Relaxed structures from a DFT study of octafluorocyclobutane adsorbed on dried amorphous SiO2, with strained, exposed Si and 1.4 free OH per nm²

They can include metastable forms and reference structures, such as a clean host or a free molecule. Learned potentials proposed many of the starting structures, and made any amorphous part.

A slab (C4F8H8O58Si29), relaxed in r2SCAN+rVV10 with the first 34 atoms held:
107
Lattice="12.0481 0 0 -0.1842 12.0409 0 0 0 31" pbc="T T F"
H 6.495 8.504 5
H 1.397 2.37 5.221
H 5.891 4.253 5.189
H 11.44 11.547 5.236
O 0.269 11.591 5.618
O 0.771 2.226 5.933
O 8.161 3.645 6.092
H 10.633 4.226 6.212
Si 6.606 3.958 6.436
Si 6.571 8.685 6.449
Si 0.771 0.764 6.654
O 7.192 10.182 6.744
H 2.94 4.14 6.884
Si 9.444 3.98 7.027
O 5.941 2.668 7.147
O 7.549 7.546 7.092
O 5.076 8.57 7.086
O 2.237 0.405 7.21
O 6.488 5.182 7.481
O 9.145 0.083 7.704
O 11.695 0.874 7.784
O 9.067 5.368 7.81
O 3.884 10.753 7.875
O 9.703 2.679 7.951
Si 7.654 6.183 7.968
Si 7.948 10.878 8
Si 3.326 0.06 8.346
Si 10.2 1.178 8.301
Si 4.285 9.267 8.312
O 8.806 9.659 8.647
O 2.967 8.441 8.835
O 6.863 11.426 9.101
O 5.329 9.28 9.562
O 2.308 11.819 9.685
Si 2.983 4.296 8.355
O 3.07 5.888 8.527
Si 5.341 2.504 8.632
O 4.483 1.143 8.651
O 4.34 3.699 9.006
O 1.751 3.641 9.205
O 6.599 2.631 9.638
O 7.39 6.405 9.552
Si 2.86 7.043 9.608
O 10.461 1.079 9.871
O 1.404 6.799 10.282
Si 9.112 9.521 10.275
O 9.168 3.246 10.541
O 4.091 7.127 10.673
O 10.535 10.153 10.707
Si 7.074 11.619 10.684
Si 7.735 2.515 10.755
Si 1.373 3.326 10.762
O 9.012 7.991 10.787
O 8.118 0.936 10.876
Si 10.46 2.304 10.92
O 11.812 3.168 10.869
Si 7.734 7.007 11.014
Si 5.047 8.424 10.957
O 7.962 10.337 11.086
Si 2.026 0.296 11.158
O 2.092 1.936 11.229
O 6.447 7.863 11.527
O 0.309 11.915 11.478
O 5.796 11.912 11.646
O 1.789 4.629 11.678
Si 1.207 6.167 11.769
O 4.311 9.39 12.016
Si 11.337 10.759 11.989
O 8.054 5.88 12.137
O 7.2 2.981 12.179
O 10.226 1.615 12.341
O 2.814 11.636 12.253
O 11.745 6.106 12.36
O 0.224 9.561 12.553
O 1.94 7.308 12.693
Si 3.601 10.439 13.025
O 10.252 11.34 13.1
Si 9.332 0.532 13.217
Si 6.255 0.072 13.282
O 7.695 11.716 13.327
Si 1.193 8.583 13.418
Si 7.514 2.646 13.738
Si 8.266 5.681 13.752
O 2.465 9.56 13.871
O 4.834 11.186 13.864
O 6.242 1.575 13.976
Si 11.407 6.35 13.957
O 9.801 6.107 14.106
O 8.808 1.762 14.223
O 7.804 4.172 14.271
O 0.078 7.79 14.363
F 8.966 9.129 14.507
H 6.411 6.62 14.584
O 7.363 6.736 14.585
O 0.115 5.27 14.902
F 6.818 9.399 14.892
H 11.737 4.421 15.034
C 8.041 9.41 15.424
F 9.416 11.418 15.828
C 8.343 10.725 16.238
F 7.287 11.54 16.338
F 9.139 7.637 16.721
C 8.187 8.567 16.747
F 7.032 8.049 17.178
C 8.595 9.871 17.531
F 9.874 9.873 17.917
F 7.802 10.177 18.56

A slab (C4F8H8O58Si29), relaxed in r2SCAN+rVV10 with the first 34 atoms held:
107
Lattice="12.0481 0 0 -0.1842 12.0409 0 0 0 31" pbc="T T F"
H 6.495 8.504 5
H 1.397 2.37 5.221
H 5.891 4.253 5.189
H 11.44 11.547 5.236
O 0.269 11.591 5.618
O 0.771 2.226 5.933
O 8.161 3.645 6.092
H 10.633 4.226 6.212
Si 6.606 3.958 6.436
Si 6.571 8.685 6.449
Si 0.771 0.764 6.654
O 7.192 10.182 6.744
H 2.94 4.14 6.884
Si 9.444 3.98 7.027
O 5.941 2.668 7.147
O 7.549 7.546 7.092
O 5.076 8.57 7.086
O 2.237 0.405 7.21
O 6.488 5.182 7.481
O 9.145 0.083 7.704
O 11.695 0.874 7.784
O 9.067 5.368 7.81
O 3.884 10.753 7.875
O 9.703 2.679 7.951
Si 7.654 6.183 7.968
Si 7.948 10.878 8
Si 3.326 0.06 8.346
Si 10.2 1.178 8.301
Si 4.285 9.267 8.312
O 8.806 9.659 8.647
O 2.967 8.441 8.835
O 6.863 11.426 9.101
O 5.329 9.28 9.562
O 2.308 11.819 9.685
Si 2.976 4.294 8.357
O 3.061 5.887 8.526
Si 5.341 2.508 8.635
O 4.484 1.144 8.652
O 4.335 3.701 9.003
O 1.748 3.639 9.214
O 7.386 6.41 9.549
O 6.592 2.651 9.649
Si 2.86 7.042 9.609
O 10.467 1.077 9.869
O 1.408 6.799 10.291
Si 9.114 9.53 10.277
O 9.174 3.248 10.541
O 4.099 7.122 10.666
O 10.53 10.164 10.728
Si 7.073 11.627 10.68
Si 7.737 2.521 10.757
Si 1.375 3.322 10.774
O 9.013 7.998 10.784
O 8.117 0.942 10.851
Si 10.46 2.298 10.922
O 11.815 3.156 10.884
Si 7.736 7.012 11.007
Si 5.049 8.422 10.955
O 7.959 10.342 11.084
Si 2.033 0.294 11.162
O 2.102 1.933 11.235
O 6.456 7.877 11.528
O 0.316 11.915 11.495
O 5.796 11.93 11.643
O 1.788 4.626 11.688
Si 1.212 6.165 11.778
O 4.31 9.39 12.007
Si 11.343 10.76 12.011
O 8.059 5.891 12.131
O 7.226 2.972 12.196
O 10.208 1.592 12.333
O 2.828 11.643 12.261
O 11.749 6.109 12.371
O 0.233 9.558 12.558
O 1.949 7.305 12.7
Si 3.614 10.437 13.027
O 10.257 11.325 13.14
Si 9.337 0.52 13.23
Si 6.267 0.08 13.277
O 7.7 11.713 13.316
Si 1.206 8.582 13.422
Si 7.543 2.647 13.757
Si 8.235 5.697 13.752
F 0.564 2.43 13.932
O 2.478 9.559 13.873
O 4.873 11.157 13.86
O 6.262 1.575 13.989
Si 11.381 6.371 13.957
O 9.765 6.194 14.095
O 8.826 1.742 14.251
O 7.862 4.17 14.278
H 7.155 7.553 14.383
O 0.089 7.791 14.368
O 7.184 6.613 14.57
F 2.571 2.94 14.657
F 0.661 11.978 14.745
C 1.444 2.286 14.929
O 0.005 5.247 14.918
H 11.461 4.538 15.182
F 2.936 0.366 15.258
C 1.677 0.79 15.36
F 11.579 2.806 16.339
C 0.862 2.596 16.36
C 1.222 1.137 16.823
F 1.471 3.564 17.032
F 0.191 0.421 17.272
F 2.227 1.105 17.701

A slab (C4F8H8O58Si29), relaxed in r2SCAN+rVV10 with the first 34 atoms held:
107
Lattice="12.0481 0 0 -0.1842 12.0409 0 0 0 31" pbc="T T F"
H 6.495 8.504 5
H 1.397 2.37 5.221
H 5.891 4.253 5.189
H 11.44 11.547 5.236
O 0.269 11.591 5.618
O 0.771 2.226 5.933
O 8.161 3.645 6.092
H 10.633 4.226 6.212
Si 6.606 3.958 6.436
Si 6.571 8.685 6.449
Si 0.771 0.764 6.654
O 7.192 10.182 6.744
H 2.94 4.14 6.884
Si 9.444 3.98 7.027
O 5.941 2.668 7.147
O 7.549 7.546 7.092
O 5.076 8.57 7.086
O 2.237 0.405 7.21
O 6.488 5.182 7.481
O 9.145 0.083 7.704
O 11.695 0.874 7.784
O 9.067 5.368 7.81
O 3.884 10.753 7.875
O 9.703 2.679 7.951
Si 7.654 6.183 7.968
Si 7.948 10.878 8
Si 3.326 0.06 8.346
Si 10.2 1.178 8.301
Si 4.285 9.267 8.312
O 8.806 9.659 8.647
O 2.967 8.441 8.835
O 6.863 11.426 9.101
O 5.329 9.28 9.562
O 2.308 11.819 9.685
Si 2.984 4.295 8.355
O 3.073 5.887 8.525
Si 5.342 2.503 8.632
O 4.483 1.142 8.651
O 4.34 3.699 9.006
O 1.751 3.642 9.204
O 6.6 2.628 9.637
O 7.392 6.403 9.553
Si 2.861 7.042 9.607
O 10.46 1.078 9.871
O 1.404 6.798 10.278
Si 9.112 9.52 10.275
O 9.168 3.244 10.542
O 4.092 7.125 10.672
O 10.534 10.153 10.707
Si 7.073 11.617 10.684
Si 7.734 2.513 10.755
Si 1.372 3.325 10.762
O 9.012 7.99 10.787
O 8.118 0.934 10.879
Si 10.46 2.302 10.92
O 11.812 3.166 10.867
Si 7.734 7.007 11.016
Si 5.047 8.424 10.957
O 7.962 10.336 11.085
Si 2.026 0.295 11.158
O 2.091 1.935 11.229
O 6.447 7.864 11.525
O 0.308 11.914 11.478
O 5.795 11.91 11.646
O 1.785 4.628 11.678
Si 1.205 6.167 11.765
O 4.309 9.389 12.015
Si 11.336 10.758 11.989
O 8.052 5.884 12.144
O 7.199 2.981 12.178
O 10.227 1.612 12.342
O 2.812 11.636 12.253
O 11.74 6.111 12.351
O 0.223 9.56 12.553
O 1.938 7.307 12.691
Si 3.6 10.438 13.024
O 10.251 11.338 13.101
Si 9.331 0.529 13.215
Si 6.254 0.07 13.281
O 7.694 11.713 13.327
Si 1.191 8.581 13.416
Si 7.513 2.644 13.737
Si 8.268 5.678 13.757
O 2.463 9.558 13.87
O 4.833 11.184 13.864
O 6.241 1.573 13.975
Si 11.409 6.347 13.95
O 9.805 6.1 14.107
O 8.807 1.76 14.221
O 7.803 4.168 14.271
O 0.076 7.788 14.361
F 8.968 9.123 14.534
H 6.421 6.591 14.641
O 7.369 6.727 14.603
O 0.128 5.264 14.882
F 6.814 9.389 14.888
H 11.761 4.407 15
C 8.029 9.405 15.437
F 9.391 11.421 15.842
C 8.32 10.723 16.249
F 7.258 11.532 16.34
F 9.109 7.633 16.754
C 8.162 8.568 16.766
F 7.001 8.057 17.189
C 8.567 9.874 17.546
F 9.846 9.878 17.934
F 7.774 10.184 18.572

A slab (C4F8H8O58Si29), relaxed in r2SCAN+rVV10 with the first 34 atoms held:
107
Lattice="12.0481 0 0 -0.1842 12.0409 0 0 0 31" pbc="T T F"
H 6.495 8.504 5
H 1.397 2.37 5.221
H 5.891 4.253 5.189
H 11.44 11.547 5.236
O 0.269 11.591 5.618
O 0.771 2.226 5.933
O 8.161 3.645 6.092
H 10.633 4.226 6.212
Si 6.606 3.958 6.436
Si 6.571 8.685 6.449
Si 0.771 0.764 6.654
O 7.192 10.182 6.744
H 2.94 4.14 6.884
Si 9.444 3.98 7.027
O 5.941 2.668 7.147
O 7.549 7.546 7.092
O 5.076 8.57 7.086
O 2.237 0.405 7.21
O 6.488 5.182 7.481
O 9.145 0.083 7.704
O 11.695 0.874 7.784
O 9.067 5.368 7.81
O 3.884 10.753 7.875
O 9.703 2.679 7.951
Si 7.654 6.183 7.968
Si 7.948 10.878 8
Si 3.326 0.06 8.346
Si 10.2 1.178 8.301
Si 4.285 9.267 8.312
O 8.806 9.659 8.647
O 2.967 8.441 8.835
O 6.863 11.426 9.101
O 5.329 9.28 9.562
O 2.308 11.819 9.685
Si 2.973 4.296 8.357
O 3.055 5.888 8.529
Si 5.339 2.509 8.634
O 4.484 1.144 8.652
O 4.332 3.701 9.002
O 1.743 3.643 9.211
O 7.39 6.41 9.549
O 6.59 2.656 9.649
Si 2.858 7.044 9.613
O 10.467 1.078 9.869
O 1.408 6.801 10.302
Si 9.115 9.533 10.278
O 9.175 3.25 10.537
O 4.099 7.123 10.667
O 10.528 10.172 10.735
Si 7.072 11.628 10.68
O 8.113 0.945 10.847
Si 7.738 2.524 10.755
Si 1.377 3.322 10.772
O 9.017 8.001 10.784
Si 10.459 2.299 10.92
O 11.818 3.153 10.889
Si 7.74 7.013 11.007
Si 5.052 8.421 10.954
O 7.958 10.344 11.084
Si 2.038 0.297 11.164
O 2.111 1.935 11.225
O 6.459 7.876 11.527
O 0.318 11.924 11.499
O 5.796 11.93 11.644
O 1.795 4.625 11.687
Si 1.218 6.161 11.788
O 4.319 9.389 12.011
Si 11.348 10.767 12.014
O 8.067 5.894 12.131
O 7.231 2.977 12.195
O 10.197 1.592 12.329
O 2.835 11.639 12.253
O 11.761 6.094 12.396
O 0.243 9.565 12.553
O 1.952 7.305 12.708
Si 3.618 10.438 13.024
Si 9.334 0.519 13.231
O 10.269 11.334 13.153
Si 6.267 0.081 13.278
O 7.7 11.711 13.316
Si 1.21 8.587 13.422
F 0.611 2.287 13.795
Si 7.547 2.649 13.755
Si 8.237 5.7 13.753
O 2.486 9.558 13.872
O 4.872 11.161 13.863
O 6.266 1.577 13.986
Si 11.381 6.381 13.973
O 9.763 6.205 14.103
O 8.825 1.739 14.253
O 7.869 4.172 14.279
H 7.143 7.55 14.377
O 0.086 7.808 14.367
O 7.179 6.611 14.567
F 0.975 11.904 14.77
F 2.578 3.727 14.925
O -0.007 5.275 14.962
F 3.441 1.216 15.051
C 0.628 2.235 15.131
H 11.428 4.644 15.344
F 11.486 2.611 15.622
C 1.143 0.855 15.665
C 1.897 2.936 15.742
C 2.529 1.515 15.983
F 0.494 0.469 16.769
F 1.618 3.559 16.893
F 3.018 1.289 17.2
